Relaxed structures from a DFT study of C at the Σ3 (111)[1-10] symmetric tilt grain boundary in fcc Cu

They can include metastable forms and reference structures, such as a clean host or a free molecule. Learned potentials proposed many of the starting structures, and made any amorphous part.

A periodic cell (1 C and 144 Cu atoms), relaxed in r2SCAN with the first 12 atoms held:
145
Lattice="7.5851 -4.3793 0 7.5851 4.3793 0 0 0 24.7719" pbc="T T T"
Cu 5.057 -2.19 0
Cu 7.585 -2.19 0
Cu 10.113 -2.19 0
Cu 1.264 0 0
Cu 3.793 0 0
Cu 6.321 0 0
Cu 8.849 0 0
Cu 11.378 0 0
Cu 13.906 0 0
Cu 5.057 2.19 0
Cu 7.585 2.19 0
Cu 10.113 2.19 0
Cu 6.314 -2.915 2.06
Cu 8.843 -2.916 2.059
Cu 2.521 -0.727 2.06
Cu 5.049 -0.725 2.062
Cu 7.578 -0.727 2.06
Cu 10.109 -0.727 2.06
Cu 12.637 -0.726 2.064
Cu 3.786 1.464 2.06
Cu 6.315 1.463 2.062
Cu 8.844 1.462 2.064
Cu 11.371 1.463 2.062
Cu 7.58 3.652 2.061
Cu 7.572 -3.642 4.113
Cu 3.776 -1.452 4.117
Cu 6.306 -1.451 4.118
Cu 8.837 -1.453 4.113
Cu 11.368 -1.452 4.119
Cu 2.515 0.737 4.113
Cu 5.042 0.74 4.117
Cu 7.571 0.734 4.118
Cu 10.103 0.734 4.119
Cu 12.631 0.74 4.118
Cu 6.312 2.926 4.119
Cu 8.837 2.924 4.119
Cu 5.033 -2.174 6.176
Cu 7.564 -2.178 6.17
Cu 10.098 -2.178 6.169
Cu 1.246 0.007 6.169
Cu 3.772 0.012 6.173
Cu 6.295 0.013 6.176
Cu 8.831 0.007 6.173
Cu 11.368 0.013 6.177
Cu 13.891 0.012 6.173
Cu 5.045 2.205 6.177
Cu 7.569 2.192 6.177
Cu 10.094 2.192 6.177
Cu 6.283 -2.9 8.224
Cu 8.827 -2.907 8.204
Cu 2.508 -0.734 8.225
Cu 5.027 -0.713 8.246
Cu 7.549 -0.707 8.224
Cu 10.103 -0.708 8.224
Cu 12.627 -0.712 8.246
Cu 3.786 1.478 8.226
Cu 6.299 1.473 8.239
Cu 8.826 1.463 8.246
Cu 11.355 1.472 8.239
Cu 7.56 3.647 8.224
Cu 7.483 -3.676 10.246
Cu 8.821 -1.359 10.247
Cu 2.574 0.703 10.248
Cu 3.776 -1.457 10.311
Cu 6.274 -1.433 10.307
Cu 11.37 -1.434 10.308
Cu 5.046 0.742 10.311
Cu 12.598 0.744 10.311
Cu 7.55 0.76 10.311
Cu 10.094 0.761 10.311
Cu 6.283 2.92 10.311
Cu 8.823 2.913 10.308
C 8.82 -2.903 11.362
Cu 5.008 -2.167 12.4
Cu 3.781 0.006 12.404
Cu 6.276 0.03 12.4
Cu 8.82 0.038 12.403
Cu 11.363 0.03 12.399
Cu 13.859 0.006 12.403
Cu 5.046 2.21 12.4
Cu 7.551 2.187 12.398
Cu 10.09 2.188 12.4
Cu 7.481 -2.13 12.477
Cu 10.159 -2.131 12.479
Cu 1.236 -0.069 12.479
Cu 7.556 -3.639 14.508
Cu 3.752 -1.444 14.472
Cu 6.273 -1.432 14.492
Cu 8.825 -1.44 14.508
Cu 11.378 -1.432 14.491
Cu 2.51 0.74 14.508
Cu 7.554 0.729 14.473
Cu 10.095 0.729 14.473
Cu 5.022 0.756 14.472
Cu 12.627 0.757 14.473
Cu 6.312 2.935 14.472
Cu 8.825 2.905 14.491
Cu 6.301 -2.904 16.547
Cu 2.504 -0.722 16.546
Cu 5.028 -0.714 16.537
Cu 7.561 -0.722 16.547
Cu 10.099 -0.72 16.546
Cu 12.631 -0.712 16.537
Cu 3.774 1.476 16.546
Cu 6.3 1.471 16.528
Cu 8.828 1.46 16.537
Cu 11.357 1.472 16.528
Cu 7.569 3.657 16.546
Cu 8.831 -2.909 16.557
Cu 5.039 -2.18 18.596
Cu 7.569 -2.18 18.608
Cu 10.098 -2.179 18.607
Cu 1.247 0.008 18.607
Cu 3.774 0.01 18.598
Cu 6.303 0.01 18.595
Cu 8.833 0.008 18.599
Cu 11.362 0.011 18.594
Cu 13.891 0.009 18.599
Cu 5.042 2.2 18.594
Cu 7.567 2.197 18.594
Cu 10.096 2.197 18.594
Cu 7.572 -3.643 20.659
Cu 3.779 -1.453 20.654
Cu 6.307 -1.452 20.656
Cu 8.838 -1.452 20.659
Cu 11.367 -1.451 20.655
Cu 2.517 0.736 20.658
Cu 5.044 0.738 20.654
Cu 7.573 0.737 20.654
Cu 10.101 0.737 20.654
Cu 12.63 0.736 20.654
Cu 6.309 2.926 20.654
Cu 8.836 2.924 20.655
Cu 6.314 -2.916 22.711
Cu 8.843 -2.916 22.711
Cu 2.521 -0.727 22.711
Cu 5.049 -0.726 22.712
Cu 7.578 -0.726 22.711
Cu 10.108 -0.726 22.711
Cu 12.637 -0.726 22.712
Cu 3.786 1.464 22.711
Cu 6.315 1.464 22.71
Cu 8.843 1.462 22.712
Cu 11.371 1.463 22.71
Cu 7.579 3.652 22.711

A periodic cell (1 C and 144 Cu atoms), relaxed in r2SCAN with the first 12 atoms held:
145
Lattice="7.5851 -4.3793 0 7.5851 4.3793 0 0 0 24.7719" pbc="T T T"
Cu 5.057 -2.19 0
Cu 7.585 -2.19 0
Cu 10.113 -2.19 0
Cu 1.264 0 0
Cu 3.793 0 0
Cu 6.321 0 0
Cu 8.849 0 0
Cu 11.378 0 0
Cu 13.906 0 0
Cu 5.057 2.19 0
Cu 7.585 2.19 0
Cu 10.113 2.19 0
Cu 6.312 -2.914 2.062
Cu 8.843 -2.916 2.058
Cu 2.522 -0.726 2.058
Cu 5.049 -0.723 2.061
Cu 7.577 -0.728 2.062
Cu 10.109 -0.729 2.062
Cu 12.637 -0.724 2.062
Cu 3.789 1.464 2.063
Cu 6.317 1.463 2.062
Cu 8.843 1.461 2.063
Cu 11.368 1.464 2.061
Cu 7.579 3.653 2.058
Cu 7.569 -3.64 4.113
Cu 3.777 -1.451 4.116
Cu 8.836 -1.456 4.115
Cu 6.3 -1.45 4.119
Cu 11.373 -1.45 4.12
Cu 2.519 0.739 4.111
Cu 5.051 0.743 4.12
Cu 7.574 0.729 4.12
Cu 10.099 0.729 4.12
Cu 12.623 0.743 4.119
Cu 6.311 2.929 4.115
Cu 8.836 2.923 4.111
Cu 1.246 0.01 6.146
Cu 5.031 -2.175 6.189
Cu 7.553 -2.169 6.166
Cu 10.108 -2.169 6.166
Cu 3.791 0.017 6.167
Cu 6.303 0.011 6.183
Cu 8.831 0.001 6.189
Cu 11.36 0.01 6.183
Cu 13.872 0.017 6.167
Cu 5.046 2.205 6.189
Cu 7.565 2.184 6.166
Cu 10.098 2.183 6.167
Cu 8.828 -2.821 8.187
Cu 2.583 -0.762 8.188
Cu 7.489 3.619 8.187
Cu 6.28 -2.896 8.251
Cu 5.053 -0.721 8.257
Cu 7.557 -0.703 8.256
Cu 10.1 -0.702 8.257
Cu 12.604 -0.719 8.256
Cu 8.829 1.448 8.252
Cu 3.793 1.483 8.252
Cu 6.29 1.457 8.257
Cu 11.368 1.458 8.257
C 1.243 0.012 9.301
Cu 3.789 -1.458 10.345
Cu 6.287 -1.433 10.341
Cu 8.827 -1.425 10.344
Cu 11.368 -1.432 10.341
Cu 5.053 0.744 10.342
Cu 7.556 0.724 10.341
Cu 10.099 0.726 10.342
Cu 12.602 0.746 10.341
Cu 6.28 2.921 10.344
Cu 7.487 -3.593 10.407
Cu 2.584 0.787 10.408
Cu 8.828 2.843 10.408
Cu 5.036 -2.178 12.412
Cu 7.556 -2.158 12.432
Cu 10.091 -2.158 12.433
Cu 3.784 0.008 12.434
Cu 6.295 0.015 12.421
Cu 8.824 0.022 12.413
Cu 11.351 0.015 12.421
Cu 13.864 0.009 12.433
Cu 5.025 2.201 12.413
Cu 7.547 2.193 12.433
Cu 10.102 2.193 12.434
Cu 1.24 0.014 12.451
Cu 7.562 -3.636 14.485
Cu 3.774 -1.449 14.485
Cu 6.295 -1.446 14.489
Cu 8.829 -1.447 14.485
Cu 11.363 -1.445 14.489
Cu 2.512 0.743 14.486
Cu 5.042 0.745 14.49
Cu 7.564 0.735 14.489
Cu 10.093 0.735 14.49
Cu 12.617 0.745 14.489
Cu 6.3 2.93 14.485
Cu 8.83 2.927 14.486
Cu 6.306 -2.911 16.542
Cu 8.835 -2.912 16.54
Cu 2.514 -0.721 16.541
Cu 5.039 -0.719 16.544
Cu 7.569 -0.724 16.544
Cu 10.099 -0.724 16.544
Cu 12.629 -0.719 16.544
Cu 3.778 1.47 16.542
Cu 6.308 1.469 16.544
Cu 8.833 1.468 16.542
Cu 11.359 1.469 16.544
Cu 7.571 3.658 16.54
Cu 5.045 -2.183 18.598
Cu 7.574 -2.184 18.6
Cu 10.1 -2.183 18.6
Cu 1.252 0.007 18.599
Cu 3.779 0.008 18.601
Cu 6.308 0.008 18.598
Cu 8.836 0.008 18.597
Cu 11.364 0.007 18.598
Cu 13.895 0.007 18.6
Cu 5.043 2.197 18.597
Cu 7.573 2.198 18.6
Cu 10.1 2.197 18.601
Cu 7.575 -3.644 20.657
Cu 3.783 -1.454 20.656
Cu 6.312 -1.453 20.655
Cu 8.839 -1.453 20.656
Cu 11.366 -1.454 20.655
Cu 2.518 0.736 20.658
Cu 5.046 0.737 20.655
Cu 7.574 0.737 20.655
Cu 10.103 0.735 20.655
Cu 12.631 0.735 20.655
Cu 6.309 2.925 20.656
Cu 8.839 2.926 20.658
Cu 6.314 -2.916 22.71
Cu 8.843 -2.916 22.711
Cu 2.523 -0.727 22.712
Cu 5.051 -0.726 22.711
Cu 7.58 -0.726 22.712
Cu 10.108 -0.727 22.712
Cu 12.635 -0.727 22.711
Cu 3.787 1.464 22.711
Cu 6.315 1.463 22.712
Cu 8.843 1.463 22.711
Cu 11.371 1.463 22.711
Cu 7.579 3.653 22.711

A periodic cell (1 C and 143 Cu atoms), relaxed in r2SCAN with the first 12 atoms held:
144
Lattice="7.5851 -4.3793 0 7.5851 4.3793 0 0 0 24.7719" pbc="T T T"
Cu 5.057 -2.19 0
Cu 7.585 -2.19 0
Cu 10.113 -2.19 0
Cu 1.264 0 0
Cu 3.793 0 0
Cu 6.321 0 0
Cu 8.849 0 0
Cu 11.378 0 0
Cu 13.906 0 0
Cu 5.057 2.19 0
Cu 7.585 2.19 0
Cu 10.113 2.19 0
Cu 6.314 -2.915 2.063
Cu 8.841 -2.915 2.066
Cu 2.519 -0.725 2.067
Cu 5.047 -0.724 2.067
Cu 7.577 -0.726 2.063
Cu 10.107 -0.726 2.066
Cu 12.634 -0.726 2.067
Cu 3.784 1.465 2.067
Cu 6.311 1.464 2.066
Cu 8.842 1.465 2.067
Cu 11.369 1.466 2.066
Cu 7.578 3.653 2.066
Cu 7.569 -3.641 4.126
Cu 6.306 -1.451 4.121
Cu 8.834 -1.45 4.126
Cu 3.774 -1.448 4.13
Cu 11.361 -1.45 4.132
Cu 2.511 0.74 4.13
Cu 5.037 0.74 4.13
Cu 7.569 0.737 4.12
Cu 10.099 0.74 4.123
Cu 12.628 0.741 4.12
Cu 6.305 2.927 4.123
Cu 8.832 2.929 4.132
Cu 5.034 -2.172 6.182
Cu 7.562 -2.176 6.186
Cu 10.09 -2.175 6.195
Cu 1.24 0.013 6.195
Cu 3.764 0.017 6.196
Cu 6.295 0.011 6.182
Cu 8.828 0.017 6.181
Cu 11.36 0.022 6.185
Cu 13.881 0.01 6.181
Cu 5.034 2.206 6.188
Cu 7.557 2.194 6.186
Cu 10.088 2.201 6.188
Cu 6.284 -2.904 8.232
Cu 7.554 -0.705 8.232
Cu 10.098 -0.704 8.234
Cu 6.279 1.471 8.248
Cu 11.348 1.49 8.248
Cu 7.555 3.65 8.234
Cu 8.836 -2.912 8.253
Cu 2.502 -0.705 8.264
Cu 5.017 -0.707 8.252
Cu 12.608 -0.715 8.255
Cu 3.758 1.47 8.264
Cu 8.82 1.481 8.255
Cu 7.506 -3.669 10.258
Cu 11.343 -1.462 10.309
Cu 3.756 -1.425 10.311
Cu 6.266 -1.428 10.299
Cu 8.827 -1.381 10.258
Cu 5.009 0.744 10.311
Cu 12.597 0.743 10.308
Cu 7.552 0.763 10.308
Cu 10.088 0.769 10.309
Cu 6.274 2.922 10.309
Cu 8.834 2.951 10.309
C 8.976 -2.992 11.225
Cu 5.031 -2.172 12.38
Cu 7.55 -2.169 12.409
Cu 10.169 -2.163 12.431
Cu 1.269 -0.061 12.431
Cu 3.785 0.005 12.375
Cu 6.293 0.014 12.38
Cu 8.829 0.027 12.392
Cu 11.369 0.015 12.387
Cu 13.873 0.005 12.392
Cu 5.057 2.197 12.386
Cu 7.569 2.19 12.387
Cu 10.108 2.186 12.386
Cu 7.575 -3.645 14.475
Cu 3.773 -1.452 14.455
Cu 8.841 -1.452 14.475
Cu 6.304 -1.45 14.457
Cu 11.384 -1.444 14.468
Cu 2.525 0.732 14.48
Cu 5.04 0.743 14.455
Cu 7.567 0.725 14.457
Cu 10.105 0.725 14.459
Cu 12.637 0.749 14.457
Cu 6.321 2.929 14.459
Cu 8.839 2.907 14.468
Cu 6.315 -2.912 16.524
Cu 8.843 -2.916 16.536
Cu 2.518 -0.728 16.527
Cu 5.045 -0.723 16.516
Cu 7.576 -0.728 16.524
Cu 10.108 -0.727 16.527
Cu 12.639 -0.719 16.522
Cu 3.786 1.468 16.527
Cu 6.312 1.466 16.515
Cu 8.838 1.457 16.522
Cu 11.368 1.465 16.515
Cu 7.58 3.653 16.527
Cu 5.049 -2.185 18.581
Cu 7.578 -2.185 18.591
Cu 10.107 -2.185 18.592
Cu 1.257 0.003 18.592
Cu 3.785 0.004 18.585
Cu 6.313 0.005 18.581
Cu 8.842 0.003 18.586
Cu 11.37 0.006 18.583
Cu 13.9 0.005 18.586
Cu 5.05 2.196 18.582
Cu 7.576 2.194 18.583
Cu 10.105 2.193 18.582
Cu 7.579 -3.646 20.649
Cu 3.786 -1.457 20.645
Cu 6.313 -1.455 20.647
Cu 8.843 -1.456 20.649
Cu 11.373 -1.454 20.647
Cu 2.523 0.733 20.648
Cu 5.051 0.734 20.645
Cu 7.579 0.734 20.645
Cu 10.107 0.734 20.646
Cu 12.635 0.733 20.645
Cu 6.314 2.924 20.646
Cu 8.842 2.921 20.647
Cu 6.317 -2.918 22.706
Cu 8.846 -2.917 22.706
Cu 2.525 -0.728 22.707
Cu 5.052 -0.727 22.707
Cu 7.582 -0.727 22.706
Cu 10.111 -0.728 22.707
Cu 12.64 -0.728 22.708
Cu 3.79 1.462 22.707
Cu 6.319 1.462 22.706
Cu 8.846 1.461 22.708
Cu 11.374 1.461 22.706
Cu 7.582 3.651 22.707

A periodic cell (1 C and 143 Cu atoms), relaxed in r2SCAN with the first 12 atoms held:
144
Lattice="7.5851 -4.3793 0 7.5851 4.3793 0 0 0 24.7719" pbc="T T T"
Cu 5.057 -2.19 0
Cu 7.585 -2.19 0
Cu 10.113 -2.19 0
Cu 1.264 0 0
Cu 3.793 0 0
Cu 6.321 0 0
Cu 8.849 0 0
Cu 11.378 0 0
Cu 13.906 0 0
Cu 5.057 2.19 0
Cu 7.585 2.19 0
Cu 10.113 2.19 0
Cu 6.314 -2.919 2.063
Cu 8.842 -2.919 2.064
Cu 2.52 -0.73 2.063
Cu 5.048 -0.729 2.066
Cu 7.577 -0.729 2.065
Cu 10.108 -0.73 2.065
Cu 12.636 -0.73 2.068
Cu 3.785 1.461 2.063
Cu 6.315 1.46 2.067
Cu 8.843 1.459 2.068
Cu 11.371 1.459 2.066
Cu 7.58 3.649 2.065
Cu 7.572 -3.648 4.123
Cu 3.775 -1.459 4.124
Cu 6.306 -1.459 4.125
Cu 8.836 -1.459 4.123
Cu 11.366 -1.459 4.126
Cu 2.514 0.731 4.123
Cu 5.042 0.732 4.124
Cu 7.571 0.728 4.128
Cu 10.102 0.728 4.127
Cu 12.63 0.732 4.125
Cu 6.311 2.92 4.126
Cu 8.836 2.918 4.127
Cu 5.032 -2.187 6.185
Cu 7.564 -2.187 6.185
Cu 10.097 -2.187 6.184
Cu 1.245 -0.002 6.182
Cu 3.772 0.002 6.184
Cu 6.297 0 6.187
Cu 8.83 -0.003 6.188
Cu 11.364 0 6.188
Cu 13.889 0.001 6.185
Cu 5.043 2.192 6.186
Cu 7.568 2.184 6.19
Cu 10.094 2.184 6.19
Cu 6.285 -2.916 8.241
Cu 8.826 -2.919 8.227
Cu 2.509 -0.742 8.243
Cu 3.78 1.462 8.243
Cu 6.298 1.456 8.25
Cu 11.354 1.456 8.25
Cu 7.558 3.638 8.241
Cu 5.029 -0.731 8.254
Cu 7.557 -0.725 8.251
Cu 10.093 -0.724 8.25
Cu 12.622 -0.73 8.254
Cu 8.825 1.456 8.257
Cu 7.499 -3.693 10.28
Cu 3.771 -1.471 10.32
Cu 6.28 -1.446 10.316
Cu 8.823 -1.424 10.305
Cu 11.362 -1.446 10.318
Cu 2.554 0.684 10.284
Cu 5.038 0.729 10.318
Cu 7.557 0.746 10.324
Cu 10.085 0.748 10.324
Cu 12.604 0.731 10.318
Cu 6.286 2.908 10.32
Cu 8.821 2.92 10.335
C 8.818 -3.065 11.466
Cu 5.009 -2.159 12.399
Cu 3.744 0.012 12.4
Cu 6.276 0.029 12.398
Cu 11.361 0.03 12.398
Cu 13.894 0.012 12.399
Cu 8.819 0.05 12.405
Cu 5.042 2.218 12.399
Cu 7.563 2.221 12.393
Cu 10.075 2.224 12.394
Cu 7.505 -2.154 12.469
Cu 10.132 -2.156 12.472
Cu 8.824 2.954 14.434
Cu 7.571 -3.634 14.473
Cu 3.75 -1.432 14.459
Cu 6.283 -1.421 14.48
Cu 8.825 -1.424 14.496
Cu 11.366 -1.421 14.479
Cu 2.495 0.745 14.475
Cu 5.011 0.762 14.461
Cu 7.554 0.759 14.461
Cu 10.094 0.76 14.461
Cu 12.638 0.763 14.462
Cu 6.313 2.947 14.459
Cu 6.305 -2.892 16.532
Cu 8.83 -2.896 16.533
Cu 2.502 -0.71 16.516
Cu 5.031 -0.707 16.528
Cu 7.562 -0.701 16.535
Cu 10.096 -0.7 16.534
Cu 12.627 -0.706 16.527
Cu 3.769 1.488 16.532
Cu 6.292 1.481 16.519
Cu 8.828 1.48 16.519
Cu 11.365 1.481 16.519
Cu 7.57 3.67 16.516
Cu 5.042 -2.173 18.589
Cu 7.57 -2.171 18.592
Cu 10.096 -2.169 18.592
Cu 1.248 0.017 18.586
Cu 3.773 0.017 18.583
Cu 6.303 0.019 18.591
Cu 8.833 0.02 18.59
Cu 11.363 0.02 18.59
Cu 13.893 0.017 18.583
Cu 5.039 2.208 18.587
Cu 7.567 2.208 18.577
Cu 10.097 2.208 18.576
Cu 7.573 -3.638 20.647
Cu 3.779 -1.448 20.645
Cu 11.366 -1.446 20.65
Cu 2.516 0.742 20.647
Cu 5.043 0.743 20.648
Cu 7.574 0.746 20.647
Cu 10.101 0.745 20.646
Cu 12.632 0.741 20.648
Cu 6.308 2.932 20.644
Cu 8.836 2.931 20.643
Cu 6.308 -1.447 20.65
Cu 8.837 -1.445 20.651
Cu 6.315 -2.913 22.707
Cu 8.842 -2.913 22.706
Cu 2.521 -0.724 22.706
Cu 5.049 -0.723 22.708
Cu 7.579 -0.722 22.707
Cu 10.107 -0.722 22.708
Cu 12.636 -0.723 22.708
Cu 3.785 1.467 22.708
Cu 6.314 1.468 22.707
Cu 8.843 1.467 22.709
Cu 11.371 1.466 22.706
Cu 7.579 3.656 22.705

A slab (1 C and 144 Cu atoms), relaxed in r2SCAN with the first 12 atoms held:
145
Lattice="7.5851 -4.3793 0 7.5851 4.3793 0 0 0 35.64" pbc="T T F"
Cu 5.057 -2.19 18.85
Cu 7.586 -2.19 18.85
Cu 10.114 -2.19 18.85
Cu 1.265 0 18.85
Cu 3.793 0 18.85
Cu 6.322 0 18.85
Cu 8.85 0 18.85
Cu 11.378 0 18.85
Cu 13.907 0 18.85
Cu 5.057 2.189 18.85
Cu 7.586 2.189 18.85
Cu 10.114 2.189 18.85
Cu 1.096 0.09 6.312
Cu 3.953 0.092 6.307
Cu 10.107 1.996 6.307
Cu 5.066 -2.201 6.446
Cu 10.11 -2.177 6.445
Cu 8.838 -0.056 6.449
Cu 11.378 -0.054 6.449
Cu 6.363 0.016 6.449
Cu 5.095 2.217 6.449
Cu 7.566 2.177 6.443
Cu 7.539 -2.164 6.452
Cu 13.855 0.017 6.452
C 2.527 -0.735 7.191
Cu 7.556 -3.639 8.51
Cu 3.802 -1.471 8.527
Cu 6.31 -1.452 8.516
Cu 8.84 -1.477 8.516
Cu 11.384 -1.476 8.515
Cu 2.528 0.743 8.524
Cu 5.081 0.741 8.507
Cu 7.597 0.724 8.515
Cu 10.111 0.694 8.507
Cu 12.624 0.725 8.515
Cu 6.326 2.927 8.516
Cu 8.833 2.905 8.523
Cu 6.316 -2.923 10.571
Cu 8.846 -2.925 10.582
Cu 2.527 -0.735 10.615
Cu 5.058 -0.734 10.581
Cu 7.585 -0.735 10.577
Cu 10.113 -0.741 10.569
Cu 12.641 -0.736 10.577
Cu 3.794 1.454 10.581
Cu 6.324 1.457 10.569
Cu 8.85 1.452 10.581
Cu 11.377 1.451 10.581
Cu 7.583 3.646 10.581
Cu 5.052 -2.192 12.647
Cu 7.577 -2.191 12.642
Cu 10.109 -2.192 12.647
Cu 6.319 0 12.642
Cu 8.846 -0.007 12.641
Cu 11.372 -0.006 12.641
Cu 13.898 0 12.641
Cu 5.057 2.188 12.641
Cu 7.58 2.186 12.646
Cu 1.257 -0.002 12.656
Cu 3.791 -0.001 12.656
Cu 10.108 2.183 12.656
Cu 7.579 -3.65 14.713
Cu 3.791 -1.463 14.718
Cu 6.318 -1.459 14.713
Cu 8.845 -1.464 14.712
Cu 11.378 -1.464 14.712
Cu 2.526 0.729 14.718
Cu 5.057 0.728 14.713
Cu 7.585 0.726 14.711
Cu 10.111 0.724 14.713
Cu 12.636 0.726 14.712
Cu 6.318 2.92 14.712
Cu 8.845 2.917 14.718
Cu 6.316 -2.919 16.776
Cu 8.845 -2.92 16.78
Cu 2.525 -0.73 16.779
Cu 5.054 -0.729 16.78
Cu 7.583 -0.73 16.78
Cu 10.111 -0.732 16.775
Cu 12.639 -0.731 16.78
Cu 3.792 1.46 16.779
Cu 6.32 1.461 16.775
Cu 8.847 1.458 16.779
Cu 11.374 1.458 16.78
Cu 7.582 3.65 16.78
Cu 6.324 -2.92 20.92
Cu 8.853 -2.921 20.92
Cu 2.532 -0.731 20.92
Cu 5.061 -0.731 20.92
Cu 7.589 -0.731 20.92
Cu 10.117 -0.731 20.92
Cu 12.646 -0.731 20.919
Cu 3.796 1.459 20.92
Cu 6.325 1.459 20.92
Cu 8.853 1.459 20.92
Cu 11.381 1.459 20.92
Cu 7.589 3.648 20.919
Cu 7.59 -3.651 22.985
Cu 3.798 -1.461 22.986
Cu 6.327 -1.461 22.986
Cu 8.855 -1.461 22.986
Cu 11.383 -1.461 22.985
Cu 2.534 0.729 22.986
Cu 5.062 0.729 22.985
Cu 7.591 0.728 22.986
Cu 10.119 0.729 22.985
Cu 12.648 0.728 22.986
Cu 6.327 2.918 22.985
Cu 8.855 2.918 22.985
Cu 5.064 -2.191 25.051
Cu 7.591 -2.191 25.051
Cu 10.12 -2.191 25.051
Cu 1.271 -0.001 25.051
Cu 3.799 -0.002 25.051
Cu 6.327 0 25.051
Cu 8.856 -0.001 25.051
Cu 11.383 -0.002 25.051
Cu 13.913 -0.001 25.051
Cu 5.063 2.188 25.051
Cu 7.591 2.189 25.05
Cu 10.12 2.189 25.051
Cu 6.327 -2.92 27.112
Cu 8.855 -2.92 27.11
Cu 2.534 -0.73 27.111
Cu 5.062 -0.73 27.111
Cu 7.591 -0.73 27.11
Cu 10.119 -0.73 27.11
Cu 12.648 -0.73 27.11
Cu 3.798 1.459 27.11
Cu 6.327 1.46 27.111
Cu 8.855 1.46 27.11
Cu 11.383 1.459 27.11
Cu 7.591 3.649 27.11
Cu 7.593 -3.651 29.153
Cu 3.801 -1.461 29.153
Cu 6.329 -1.462 29.153
Cu 8.857 -1.461 29.153
Cu 11.386 -1.461 29.152
Cu 2.536 0.729 29.153
Cu 5.065 0.728 29.153
Cu 7.593 0.729 29.151
Cu 10.122 0.728 29.151
Cu 12.65 0.728 29.153
Cu 6.329 2.918 29.152
Cu 8.857 2.918 29.153

A slab (1 C and 144 Cu atoms), relaxed in r2SCAN with the first 12 atoms held:
145
Lattice="7.5851 -4.3793 0 7.5851 4.3793 0 0 0 35.64" pbc="T T F"
Cu 5.057 -2.19 18.85
Cu 7.586 -2.19 18.85
Cu 10.114 -2.19 18.85
Cu 1.265 0 18.85
Cu 3.793 0 18.85
Cu 6.322 0 18.85
Cu 8.85 0 18.85
Cu 11.378 0 18.85
Cu 13.907 0 18.85
Cu 5.057 2.189 18.85
Cu 7.586 2.189 18.85
Cu 10.114 2.189 18.85
Cu 5.049 -2.195 6.482
Cu 7.577 -2.195 6.481
Cu 10.106 -2.195 6.481
Cu 1.256 -0.006 6.482
Cu 3.784 -0.006 6.481
Cu 6.313 -0.006 6.481
Cu 8.841 -0.006 6.482
Cu 11.37 -0.006 6.482
Cu 13.897 -0.005 6.482
Cu 5.049 2.184 6.482
Cu 7.577 2.184 6.483
Cu 10.105 2.184 6.482
Cu 7.576 -3.654 8.523
Cu 3.783 -1.464 8.523
Cu 6.312 -1.465 8.523
Cu 8.841 -1.465 8.522
Cu 11.369 -1.465 8.523
Cu 2.519 0.725 8.522
Cu 5.048 0.725 8.523
Cu 7.576 0.725 8.523
Cu 10.105 0.725 8.523
Cu 12.633 0.726 8.524
Cu 6.312 2.915 8.523
Cu 8.84 2.915 8.524
Cu 6.315 -2.925 10.583
Cu 8.844 -2.925 10.582
Cu 2.523 -0.735 10.582
Cu 5.051 -0.736 10.583
Cu 7.58 -0.736 10.582
Cu 10.108 -0.736 10.582
Cu 12.636 -0.736 10.583
Cu 3.787 1.454 10.581
Cu 6.316 1.454 10.582
Cu 8.844 1.454 10.583
Cu 11.372 1.454 10.582
Cu 7.579 3.644 10.583
Cu 5.052 -2.194 12.648
Cu 7.581 -2.194 12.648
Cu 10.109 -2.194 12.647
Cu 1.259 -0.004 12.648
Cu 3.787 -0.003 12.647
Cu 6.317 -0.005 12.647
Cu 8.845 -0.005 12.648
Cu 11.373 -0.004 12.647
Cu 13.901 -0.004 12.648
Cu 5.052 2.185 12.647
Cu 7.58 2.185 12.649
Cu 10.109 2.186 12.647
Cu 7.579 -3.652 14.715
Cu 3.787 -1.461 14.714
Cu 6.316 -1.462 14.715
Cu 8.845 -1.462 14.715
Cu 11.373 -1.461 14.714
Cu 2.523 0.728 14.715
Cu 5.052 0.728 14.714
Cu 7.58 0.728 14.715
Cu 10.109 0.728 14.713
Cu 12.636 0.727 14.714
Cu 6.316 2.918 14.714
Cu 8.844 2.917 14.714
Cu 6.316 -2.92 16.779
Cu 8.845 -2.92 16.779
Cu 2.524 -0.73 16.779
Cu 5.053 -0.73 16.779
Cu 7.581 -0.73 16.779
Cu 10.11 -0.73 16.779
Cu 12.639 -0.73 16.78
Cu 3.789 1.46 16.779
Cu 6.318 1.46 16.778
Cu 8.846 1.459 16.78
Cu 11.374 1.46 16.778
Cu 7.582 3.649 16.779
Cu 6.322 -2.922 20.925
Cu 8.848 -2.923 20.92
Cu 2.531 -0.733 20.917
Cu 5.061 -0.731 20.918
Cu 7.586 -0.729 20.917
Cu 10.115 -0.732 20.915
Cu 12.646 -0.73 20.922
Cu 3.794 1.459 20.915
Cu 6.325 1.462 20.922
Cu 8.853 1.46 20.919
Cu 11.382 1.458 20.922
Cu 7.586 3.649 20.925
Cu 7.581 -3.654 22.999
Cu 3.799 -1.46 22.983
Cu 6.325 -1.461 22.987
Cu 8.846 -1.463 22.978
Cu 11.377 -1.462 22.978
Cu 2.525 0.726 22.978
Cu 5.056 0.733 22.977
Cu 7.589 0.732 22.983
Cu 10.118 0.725 22.978
Cu 12.646 0.727 22.997
Cu 6.321 2.921 22.998
Cu 8.852 2.921 22.988
Cu 10.113 -2.195 25.038
Cu 3.795 -0.002 25.035
Cu 6.32 0.009 25.035
Cu 8.853 -0.005 25.036
Cu 10.124 2.176 25.034
Cu 5.074 -2.196 25.059
Cu 7.59 -2.196 25.066
Cu 1.265 0 25.065
Cu 11.383 -0.015 25.05
Cu 13.906 -0.005 25.093
Cu 5.052 2.195 25.05
Cu 7.595 2.2 25.058
Cu 8.886 -2.901 27.137
Cu 2.548 -0.773 27.076
Cu 5.056 -0.725 27.092
Cu 7.559 -0.693 27.077
Cu 10.105 -0.73 27.099
Cu 3.79 1.45 27.098
Cu 11.409 1.427 27.082
Cu 6.31 1.5 27.081
Cu 8.856 1.455 27.093
Cu 6.361 -2.925 27.162
Cu 12.606 -0.752 27.167
Cu 7.599 3.682 27.163
Cu 3.91 -1.601 29.123
Cu 6.309 -1.435 29.149
Cu 5.124 0.746 29.128
Cu 10.162 0.774 29.13
Cu 7.525 0.897 29.122
Cu 8.678 -1.106 29.193
Cu 2.755 0.4 29.192
Cu 12.702 0.68 29.171
Cu 8.868 2.892 29.15
Cu 6.31 2.989 29.17
Cu 7.799 -3.531 29.327
Cu 11.162 -1.586 29.276
C 9.479 -2.561 29.853
